Relaxed structures from a DFT study of an adatom of Cl on free-standing monolayer MoSi2N4

They can include metastable forms and reference structures, such as a clean host or a free molecule. Learned potentials proposed many of the starting structures, and made any amorphous part.

A slab (ClMo36N144Si72, charge +2, net moment 1 μB), relaxed in r2SCAN+rVV10:
253
Lattice="17.3378 0 0 -8.6689 15.015 0 0 0 23" pbc="T T F"
N 1.444 0.834 6.734
N 4.334 0.835 6.737
N 7.224 0.835 6.737
N 10.114 0.835 6.737
N 13.004 0.834 6.734
N 15.893 0.841 6.711
N 0 3.339 6.732
N 2.889 3.336 6.737
N 5.779 3.337 6.737
N 8.668 3.337 6.737
N 11.558 3.336 6.737
N 14.447 3.339 6.732
N -1.445 5.841 6.732
N 1.445 5.839 6.735
N 4.335 5.839 6.737
N 7.224 5.839 6.737
N 10.113 5.839 6.737
N 13.002 5.839 6.735
N -2.89 8.342 6.732
N -0.001 8.342 6.732
N 2.889 8.341 6.735
N 5.78 8.342 6.737
N 8.668 8.342 6.737
N 11.558 8.341 6.735
N -4.333 10.843 6.732
N -1.445 10.844 6.732
N 1.443 10.843 6.732
N 4.332 10.842 6.732
N 7.224 10.845 6.734
N 10.115 10.842 6.732
N -5.777 13.346 6.732
N -2.889 13.347 6.735
N -0.001 13.347 6.735
N 2.887 13.346 6.732
N 5.773 13.343 6.711
N 8.675 13.343 6.711
Si -0.002 1.67 7.209
Si 2.888 1.667 7.217
Si 5.779 1.669 7.217
Si 8.669 1.669 7.217
Si 11.56 1.667 7.217
Si 14.45 1.67 7.209
Si -1.445 4.173 7.211
Si 1.445 4.171 7.215
Si 4.334 4.17 7.217
Si 7.224 4.171 7.217
Si 10.113 4.17 7.217
Si 13.003 4.171 7.215
Si -2.89 6.674 7.213
Si 0 6.674 7.213
Si 2.89 6.673 7.215
Si 5.779 6.673 7.217
Si 8.668 6.673 7.217
Si 11.558 6.673 7.216
Si -4.334 9.175 7.213
Si -1.445 9.176 7.213
Si 1.444 9.175 7.213
Si 4.334 9.175 7.215
Si 7.224 9.178 7.217
Si 10.114 9.175 7.215
Si -5.778 11.677 7.211
Si -2.889 11.678 7.213
Si -0.001 11.678 7.213
Si 2.887 11.677 7.211
Si 5.777 11.679 7.209
Si 8.671 11.679 7.209
Si -7.224 14.178 7.209
Si -4.334 14.181 7.215
Si -1.445 14.181 7.215
Si 1.444 14.181 7.215
Si 4.334 14.178 7.209
Si 7.224 14.181 7.169
N 7.224 14.181 8.902
N -0.005 1.676 8.955
N 2.883 1.665 8.961
N 5.777 1.669 8.96
N 8.67 1.669 8.96
N 11.564 1.665 8.961
N 14.452 1.676 8.955
N -1.445 4.176 8.954
N 1.444 4.171 8.958
N 4.334 4.169 8.96
N 7.224 4.171 8.96
N 10.113 4.169 8.96
N 13.003 4.171 8.958
N -2.89 6.675 8.956
N 0 6.675 8.956
N 2.891 6.673 8.958
N 5.78 6.674 8.96
N 8.667 6.674 8.96
N 11.557 6.673 8.958
N -4.334 9.175 8.956
N -1.445 9.176 8.956
N 1.443 9.175 8.956
N 4.334 9.176 8.958
N 7.224 9.183 8.961
N 10.114 9.176 8.958
N -5.775 11.676 8.954
N -2.888 11.678 8.956
N -0.002 11.678 8.956
N 2.885 11.676 8.954
N 5.77 11.678 8.955
N 8.678 11.678 8.955
N -7.219 14.173 8.955
N -4.335 14.18 8.958
N -1.445 14.182 8.958
N 1.445 14.18 8.958
N 4.329 14.173 8.955
Mo 5.778 0.001 10.197
Mo 8.669 0.001 10.197
Mo -1.445 2.511 10.194
Mo 1.439 2.504 10.198
Mo 4.331 2.501 10.199
Mo 7.224 2.503 10.199
Mo 10.117 2.501 10.199
Mo 13.009 2.504 10.198
Mo -2.89 5.007 10.195
Mo 0 5.007 10.195
Mo 2.89 5.004 10.197
Mo 5.779 5.005 10.199
Mo 8.668 5.005 10.199
Mo 11.558 5.004 10.197
Mo -4.336 7.507 10.196
Mo -1.445 7.508 10.195
Mo 1.445 7.507 10.196
Mo 4.335 7.507 10.197
Mo 7.224 7.511 10.199
Mo 10.113 7.507 10.197
Mo -5.777 10.009 10.195
Mo -2.89 10.01 10.196
Mo -0.001 10.01 10.196
Mo 2.887 10.009 10.195
Mo 5.774 10.014 10.198
Mo 8.673 10.014 10.198
Mo -7.217 12.508 10.194
Mo -4.333 12.511 10.195
Mo -1.445 12.514 10.196
Mo 1.442 12.511 10.195
Mo 4.327 12.508 10.194
Mo 7.224 12.53 10.184
Mo -5.781 15.009 10.198
Mo 2.891 15.009 10.198
Mo 5.795 15.006 10.184
Mo 8.653 15.006 10.184
N 7.224 14.181 11.287
N -0.015 1.667 11.433
N 2.881 1.663 11.437
N 5.777 1.668 11.437
N 8.67 1.668 11.437
N 11.567 1.663 11.437
N 14.462 1.668 11.433
N -1.445 4.176 11.432
N 1.443 4.172 11.433
N 4.333 4.169 11.437
N 7.224 4.171 11.438
N 10.115 4.169 11.437
N 13.004 4.172 11.433
N -2.89 6.674 11.434
N -0.001 6.674 11.434
N 2.89 6.673 11.435
N 5.779 6.675 11.437
N 8.668 6.675 11.437
N 11.558 6.673 11.436
N -4.334 9.175 11.434
N -1.445 9.176 11.434
N 1.443 9.175 11.434
N 4.332 9.176 11.433
N 7.224 9.185 11.437
N 10.115 9.176 11.433
N -5.775 11.676 11.432
N -2.889 11.678 11.434
N -0.001 11.678 11.434
N 2.885 11.676 11.432
N 5.773 11.691 11.433
N 8.675 11.691 11.433
N -7.232 14.169 11.433
N -4.335 14.179 11.433
N -1.445 14.181 11.435
N 1.444 14.179 11.433
N 4.342 14.169 11.433
Si -0.017 1.643 13.178
Si 14.464 1.643 13.178
Si 2.882 1.664 13.181
Si 5.777 1.667 13.181
Si 8.671 1.667 13.181
Si 11.566 1.664 13.181
Si -1.445 4.164 13.177
Si 1.44 4.165 13.177
Si 4.332 4.17 13.181
Si 7.224 4.171 13.182
Si 10.115 4.169 13.181
Si 13.008 4.165 13.177
Si -2.89 6.671 13.178
Si -0.001 6.671 13.178
Si 2.889 6.673 13.179
Si 5.779 6.676 13.181
Si 8.668 6.676 13.181
Si 11.558 6.673 13.179
Si -4.336 9.177 13.178
Si -1.445 9.176 13.178
Si 1.446 9.177 13.178
Si 4.337 9.183 13.177
Si 7.224 9.184 13.181
Si 10.111 9.183 13.177
Si -5.785 11.681 13.177
Si -2.892 11.679 13.178
Si 0.001 11.679 13.178
Si 2.895 11.681 13.177
Si 5.793 11.705 13.178
Si 8.654 11.705 13.178
Si -7.255 14.18 13.178
Si -4.342 14.18 13.177
Si -1.445 14.18 13.179
Si 1.452 14.18 13.177
Si 4.364 14.18 13.178
N -0.002 3.325 13.647
N 14.45 3.325 13.647
N 4.343 10.852 13.647
N 10.104 10.852 13.647
N -5.791 13.351 13.647
N 2.9 13.351 13.647
N 1.436 0.829 13.661
N 4.33 0.833 13.658
N 7.224 0.834 13.659
N 10.117 0.833 13.658
N 13.011 0.829 13.661
N 15.893 0.83 13.715
N 2.887 3.334 13.658
N 5.778 3.336 13.66
N 8.669 3.336 13.66
N 11.561 3.334 13.658
N -1.445 5.836 13.657
N 1.444 5.836 13.657
N 4.334 5.839 13.659
N 7.224 5.84 13.66
N 10.113 5.839 13.659
N 13.004 5.836 13.657
N -2.891 8.341 13.658
N 0 8.341 13.658
N 2.892 8.344 13.657
N 5.78 8.345 13.658
N 8.667 8.345 13.658
N 11.556 8.344 13.657
N -4.338 10.846 13.657
N -1.445 10.845 13.658
N 1.448 10.846 13.657
N 7.224 10.854 13.661
N -2.893 13.348 13.657
N 0.003 13.348 13.657
N 5.783 13.349 13.716
N 8.665 13.349 13.715
Si 7.224 14.181 14.278
Cl 7.224 14.183 16.289

A slab (ClMo36N144Si72, charge +1), relaxed in r2SCAN+rVV10:
253
Lattice="17.3378 0 0 -8.6689 15.015 0 0 0 23" pbc="T T F"
N 1.444 0.834 6.74
N 4.333 0.835 6.742
N 7.224 0.835 6.74
N 10.114 0.835 6.742
N 13.004 0.834 6.74
N 15.893 0.841 6.717
N 0 3.338 6.738
N 2.889 3.336 6.742
N 5.779 3.337 6.74
N 8.669 3.337 6.74
N 11.558 3.336 6.742
N 14.447 3.338 6.738
N -1.445 5.84 6.736
N 1.445 5.839 6.739
N 4.335 5.839 6.74
N 7.224 5.839 6.74
N 10.113 5.839 6.74
N 13.002 5.839 6.739
N -2.89 8.342 6.735
N 0 8.342 6.735
N 2.89 8.341 6.739
N 5.78 8.342 6.742
N 8.668 8.342 6.742
N 11.558 8.341 6.739
N -4.334 10.844 6.736
N -1.445 10.844 6.735
N 1.444 10.844 6.736
N 4.333 10.843 6.738
N 7.224 10.845 6.74
N 10.115 10.843 6.738
N -5.778 13.346 6.738
N -2.89 13.347 6.739
N 0 13.347 6.739
N 2.888 13.346 6.738
N 5.773 13.343 6.717
N 8.675 13.343 6.717
Si -0.002 1.669 7.223
Si 2.888 1.668 7.229
Si 5.779 1.669 7.229
Si 8.669 1.669 7.229
Si 11.56 1.668 7.23
Si 14.45 1.669 7.224
Si -1.445 4.173 7.224
Si 1.445 4.171 7.228
Si 4.335 4.17 7.229
Si 7.224 4.171 7.229
Si 10.113 4.17 7.229
Si 13.003 4.171 7.228
Si -2.89 6.674 7.225
Si 0 6.674 7.225
Si 2.89 6.673 7.227
Si 5.78 6.673 7.229
Si 8.668 6.673 7.229
Si 11.558 6.673 7.227
Si -4.334 9.176 7.225
Si -1.445 9.176 7.224
Si 1.444 9.175 7.225
Si 4.334 9.175 7.228
Si 7.224 9.177 7.229
Si 10.114 9.175 7.228
Si -5.778 11.677 7.224
Si -2.889 11.678 7.225
Si -0.001 11.678 7.225
Si 2.888 11.677 7.224
Si 5.777 11.68 7.224
Si 8.67 11.68 7.223
Si -7.225 14.179 7.224
Si -4.334 14.181 7.228
Si -1.445 14.182 7.227
Si 1.444 14.181 7.228
Si 4.334 14.179 7.224
Si 7.224 14.181 7.182
N 7.224 14.181 8.912
N -0.004 1.674 8.965
N 2.885 1.666 8.969
N 5.778 1.669 8.967
N 8.67 1.669 8.967
N 11.563 1.666 8.969
N 14.452 1.674 8.965
N -1.445 4.177 8.963
N 1.444 4.171 8.967
N 4.334 4.17 8.967
N 7.224 4.171 8.967
N 10.114 4.17 8.967
N 13.004 4.171 8.967
N -2.89 6.676 8.963
N 0 6.676 8.963
N 2.889 6.673 8.965
N 5.78 6.674 8.967
N 8.668 6.674 8.967
N 11.558 6.673 8.965
N -4.333 9.175 8.963
N -1.445 9.176 8.962
N 1.442 9.175 8.963
N 4.333 9.176 8.967
N 7.224 9.181 8.969
N 10.114 9.176 8.967
N -5.775 11.675 8.963
N -2.888 11.677 8.963
N -0.002 11.677 8.963
N 2.884 11.675 8.963
N 5.772 11.679 8.965
N 8.675 11.679 8.965
N -7.221 14.175 8.965
N -4.334 14.18 8.967
N -1.445 14.181 8.965
N 1.444 14.18 8.967
N 4.331 14.175 8.965
Mo 5.78 0 10.207
Mo 8.667 0 10.207
Mo -1.445 2.512 10.204
Mo 1.438 2.505 10.207
Mo 4.33 2.5 10.209
Mo 7.224 2.502 10.209
Mo 10.118 2.5 10.209
Mo 13.01 2.505 10.207
Mo -2.89 5.009 10.205
Mo 0 5.009 10.205
Mo 2.89 5.006 10.207
Mo 5.779 5.005 10.209
Mo 8.669 5.005 10.209
Mo 11.558 5.006 10.207
Mo -4.333 7.508 10.206
Mo -1.445 7.509 10.205
Mo 1.443 7.508 10.206
Mo 4.333 7.506 10.207
Mo 7.224 7.512 10.209
Mo 10.114 7.506 10.207
Mo -5.776 10.008 10.205
Mo -2.888 10.009 10.205
Mo -0.002 10.009 10.205
Mo 2.886 10.008 10.205
Mo 5.773 10.015 10.207
Mo 8.674 10.015 10.207
Mo -7.216 12.508 10.204
Mo -4.331 12.51 10.205
Mo -1.445 12.511 10.206
Mo 1.441 12.51 10.205
Mo 4.326 12.508 10.204
Mo 7.224 12.536 10.194
Mo -5.781 15.008 10.207
Mo 2.891 15.008 10.207
Mo 5.799 15.003 10.194
Mo 8.649 15.003 10.194
N 7.224 14.181 11.313
N -0.014 1.665 11.443
N 2.882 1.664 11.448
N 5.778 1.667 11.449
N 8.67 1.667 11.449
N 11.565 1.664 11.448
N 14.462 1.665 11.443
N -1.445 4.177 11.443
N 1.444 4.173 11.443
N 4.333 4.17 11.449
N 10.115 4.17 11.449
N 13.004 4.173 11.443
N -2.889 6.675 11.447
N -0.001 6.675 11.447
N 2.889 6.674 11.448
N 5.779 6.675 11.449
N 8.669 6.675 11.449
N 11.559 6.674 11.448
N -4.333 9.175 11.447
N -1.445 9.176 11.447
N 1.442 9.175 11.447
N 4.332 9.176 11.443
N 7.224 9.184 11.448
N 10.116 9.176 11.443
N -5.774 11.675 11.443
N -2.888 11.677 11.447
N -0.002 11.677 11.447
N 2.884 11.675 11.443
N 5.775 11.692 11.443
N 8.673 11.692 11.443
N -7.234 14.171 11.443
N -4.334 14.179 11.443
N -1.445 14.18 11.448
N 1.443 14.179 11.443
N 4.344 14.171 11.443
N 7.224 4.171 11.45
Si -0.015 1.644 13.183
Si 14.462 1.644 13.183
Si 2.882 1.664 13.188
Si 5.777 1.668 13.188
Si 8.671 1.668 13.188
Si 11.565 1.664 13.188
Si -1.445 4.165 13.184
Si 1.44 4.165 13.184
Si 4.333 4.17 13.188
Si 7.224 4.171 13.189
Si 10.115 4.17 13.188
Si 13.007 4.165 13.184
Si -2.889 6.672 13.186
Si -0.001 6.672 13.186
Si 2.889 6.673 13.187
Si 5.779 6.675 13.188
Si 8.668 6.675 13.188
Si 11.558 6.673 13.187
Si -4.336 9.177 13.186
Si -1.445 9.176 13.187
Si 1.446 9.177 13.186
Si 4.337 9.182 13.184
Si 7.224 9.184 13.188
Si 10.111 9.182 13.184
Si -5.785 11.681 13.184
Si -2.892 11.679 13.186
Si 0.001 11.679 13.186
Si 2.895 11.681 13.184
Si 5.793 11.703 13.183
Si 8.654 11.703 13.183
Si -7.253 14.181 13.183
Si -4.342 14.18 13.184
Si -1.445 14.181 13.187
Si 1.451 14.18 13.184
Si 4.363 14.181 13.183
N 1.437 0.83 13.674
N 4.33 0.833 13.672
N 7.224 0.834 13.675
N 10.117 0.833 13.672
N 13.011 0.83 13.674
N 15.893 0.835 13.728
N -0.002 3.326 13.66
N 2.887 3.334 13.672
N 5.778 3.336 13.676
N 8.669 3.336 13.676
N 11.561 3.334 13.672
N 14.45 3.326 13.66
N -1.445 5.835 13.673
N 1.444 5.836 13.672
N 4.334 5.839 13.675
N 7.224 5.84 13.676
N 10.114 5.839 13.675
N 13.004 5.836 13.672
N -2.891 8.341 13.674
N 0 8.341 13.674
N 2.892 8.344 13.672
N 5.78 8.345 13.672
N 8.668 8.345 13.672
N 11.556 8.344 13.672
N -4.338 10.846 13.673
N -1.445 10.845 13.674
N 1.448 10.846 13.673
N 4.343 10.851 13.66
N 7.224 10.853 13.674
N 10.105 10.851 13.66
N -2.893 13.348 13.672
N 0.003 13.348 13.672
N 5.778 13.346 13.729
N 8.67 13.346 13.729
N -5.79 13.351 13.66
N 2.9 13.351 13.66
Si 7.224 14.181 14.254
Cl 7.224 14.181 16.283

A slab (ClMo36N144Si72, net moment 1 μB), relaxed in r2SCAN+rVV10:
253
Lattice="17.3378 0 0 -8.6689 15.015 0 0 0 23" pbc="T T F"
N 1.447 0.834 6.736
N 4.334 0.835 6.738
N 7.224 0.835 6.738
N 10.112 0.834 6.736
N 12.998 0.831 6.717
N 15.898 0.831 6.717
N -0.001 3.336 6.738
N 2.889 3.337 6.74
N 5.779 3.337 6.739
N 8.669 3.337 6.74
N 11.559 3.336 6.738
N 14.448 3.343 6.717
N -1.444 5.841 6.736
N 1.445 5.838 6.74
N 4.334 5.839 6.739
N 7.224 5.839 6.739
N 10.114 5.838 6.74
N 13.003 5.841 6.736
N -2.89 8.343 6.735
N 0 8.342 6.738
N 2.89 8.341 6.739
N 5.779 8.342 6.739
N 8.668 8.341 6.739
N 11.558 8.342 6.738
N -4.335 10.844 6.735
N -1.445 10.844 6.735
N 1.445 10.844 6.738
N 4.335 10.844 6.74
N 7.223 10.844 6.74
N 10.113 10.844 6.738
N -5.778 13.346 6.735
N -2.89 13.347 6.735
N -0.001 13.346 6.735
N 2.888 13.345 6.736
N 5.779 13.347 6.738
N 8.67 13.345 6.736
Si -0.001 1.666 7.231
Si 2.889 1.668 7.234
Si 5.779 1.669 7.234
Si 8.669 1.668 7.234
Si 11.559 1.666 7.231
Si 14.448 1.668 7.194
Si -1.447 4.171 7.231
Si 1.443 4.17 7.236
Si 4.334 4.171 7.235
Si 7.224 4.171 7.235
Si 10.115 4.17 7.236
Si 13.005 4.171 7.231
Si -2.89 6.675 7.231
Si 0 6.673 7.234
Si 2.89 6.673 7.235
Si 5.779 6.673 7.235
Si 8.669 6.673 7.235
Si 11.559 6.673 7.234
Si -4.335 9.176 7.232
Si -1.445 9.176 7.232
Si 1.445 9.176 7.234
Si 4.335 9.176 7.235
Si 7.224 9.176 7.235
Si 10.113 9.176 7.234
Si -5.779 11.678 7.232
Si -2.89 11.678 7.231
Si -0.001 11.678 7.232
Si 2.889 11.678 7.234
Si 5.779 11.68 7.236
Si 8.669 11.678 7.234
Si -7.223 14.18 7.231
Si -4.334 14.181 7.232
Si -1.445 14.181 7.232
Si 1.443 14.18 7.231
Si 4.333 14.182 7.231
Si 7.225 14.182 7.231
N 14.448 1.668 8.919
N 0.002 1.662 8.966
N 2.889 1.668 8.969
N 5.779 1.668 8.968
N 8.669 1.668 8.969
N 11.556 1.662 8.966
N -1.449 4.176 8.966
N 1.441 4.169 8.971
N 4.333 4.171 8.97
N 7.225 4.171 8.97
N 10.117 4.169 8.971
N 13.007 4.176 8.966
N -2.89 6.678 8.966
N -0.001 6.673 8.969
N 2.889 6.672 8.97
N 5.779 6.673 8.97
N 8.669 6.672 8.97
N 11.559 6.673 8.969
N -4.335 9.178 8.966
N -1.445 9.178 8.966
N 1.445 9.176 8.968
N 4.335 9.176 8.97
N 7.223 9.176 8.97
N 10.113 9.176 8.968
N -5.778 11.678 8.966
N -2.89 11.678 8.966
N -0.002 11.677 8.966
N 2.889 11.679 8.969
N 5.779 11.682 8.971
N 8.669 11.679 8.969
N -7.22 14.179 8.966
N -4.333 14.18 8.966
N -1.446 14.18 8.966
N 1.441 14.179 8.966
N 4.328 14.182 8.966
N 7.23 14.182 8.966
Mo 5.779 -0.001 10.211
Mo 14.448 0.023 10.2
Mo 1.442 2.497 10.212
Mo 4.335 2.502 10.212
Mo 7.224 2.502 10.212
Mo 10.116 2.497 10.212
Mo 13.023 2.491 10.2
Mo 15.873 2.491 10.2
Mo -2.89 5.011 10.209
Mo -0.006 5.006 10.212
Mo 2.886 5.003 10.213
Mo 5.779 5.005 10.213
Mo 8.672 5.003 10.213
Mo 11.564 5.006 10.212
Mo -4.334 7.51 10.21
Mo -1.445 7.51 10.21
Mo 1.445 7.508 10.212
Mo 4.334 7.508 10.213
Mo 7.224 7.508 10.213
Mo 10.114 7.508 10.212
Mo -5.779 10.01 10.211
Mo -2.89 10.011 10.21
Mo -0.001 10.01 10.211
Mo 2.889 10.01 10.212
Mo 5.779 10.014 10.213
Mo 8.669 10.01 10.212
Mo -7.222 12.511 10.21
Mo -4.334 12.512 10.21
Mo -1.446 12.512 10.21
Mo 1.442 12.511 10.21
Mo 4.331 12.517 10.212
Mo 7.227 12.517 10.212
Mo -8.664 15.012 10.209
Mo -5.777 15.013 10.21
Mo -0.002 15.013 10.21
Mo 2.884 15.012 10.209
N 14.448 1.668 11.337
N -0.012 1.659 11.453
N 2.89 1.667 11.452
N 5.779 1.668 11.455
N 8.668 1.667 11.452
N 11.57 1.659 11.452
N -1.459 4.166 11.453
N 1.438 4.167 11.455
N 4.333 4.17 11.456
N 7.225 4.17 11.456
N 10.12 4.167 11.455
N 13.017 4.166 11.453
N -2.89 6.678 11.451
N -0.001 6.674 11.452
N 2.888 6.673 11.456
N 5.779 6.673 11.457
N 8.67 6.673 11.456
N 11.559 6.674 11.452
N -4.334 9.177 11.454
N -1.445 9.177 11.454
N 1.444 9.176 11.455
N 4.334 9.177 11.456
N 7.224 9.177 11.456
N 10.114 9.176 11.455
N -5.778 11.678 11.454
N -2.89 11.678 11.455
N -0.002 11.678 11.454
N 2.888 11.679 11.452
N 5.779 11.686 11.455
N 8.67 11.679 11.452
N -7.22 14.178 11.451
N -4.334 14.18 11.454
N -1.446 14.18 11.454
N 1.441 14.178 11.451
N 4.332 14.195 11.452
N 7.226 14.195 11.453
Si -0.027 1.668 13.187
Si 2.883 1.667 13.188
Si 5.779 1.668 13.19
Si 8.676 1.667 13.188
Si 11.585 1.668 13.186
Si -1.458 4.148 13.186
Si 13.017 4.148 13.186
Si 1.438 4.167 13.192
Si 4.332 4.17 13.192
Si 7.226 4.17 13.192
Si 10.121 4.167 13.192
Si -2.89 6.667 13.188
Si -0.005 6.668 13.188
Si 2.888 6.672 13.192
Si 5.779 6.673 13.192
Si 8.671 6.672 13.192
Si 11.563 6.668 13.188
Si -4.334 9.174 13.19
Si -1.445 9.174 13.19
Si 1.444 9.176 13.19
Si 4.334 9.178 13.192
Si 7.224 9.178 13.192
Si 10.114 9.176 13.19
Si -5.781 11.679 13.19
Si -2.89 11.678 13.19
Si 0.001 11.679 13.19
Si 2.892 11.685 13.188
Si 5.779 11.686 13.192
Si 8.666 11.685 13.188
Si -7.23 14.184 13.189
Si -4.336 14.181 13.19
Si -1.443 14.181 13.19
Si 1.45 14.184 13.188
Si 4.347 14.204 13.186
Si 7.211 14.204 13.187
N 1.436 0.838 13.673
N 4.332 0.835 13.683
N 7.227 0.835 13.683
N 10.123 0.838 13.673
N 12.998 0.831 13.741
N 15.898 0.831 13.742
N -0.007 3.333 13.685
N 2.886 3.336 13.683
N 5.779 3.337 13.685
N 8.672 3.336 13.683
N 11.566 3.332 13.685
N 14.448 3.343 13.742
N -1.446 5.829 13.673
N 1.442 5.837 13.683
N 4.334 5.839 13.686
N 7.225 5.839 13.686
N 10.116 5.837 13.683
N 13.005 5.829 13.673
N -2.89 8.338 13.683
N -0.001 8.339 13.683
N 2.889 8.342 13.685
N 5.779 8.343 13.686
N 8.669 8.342 13.685
N 11.559 8.339 13.683
N -4.335 10.844 13.684
N -1.444 10.844 13.684
N 1.447 10.846 13.683
N 4.335 10.848 13.683
N 7.223 10.848 13.683
N 10.111 10.846 13.683
N -5.782 13.348 13.683
N -2.89 13.347 13.684
N 0.003 13.348 13.683
N 2.897 13.353 13.673
N 5.779 13.355 13.685
N 8.661 13.353 13.673
Si 14.448 1.668 14.233
Cl 14.444 1.669 16.283
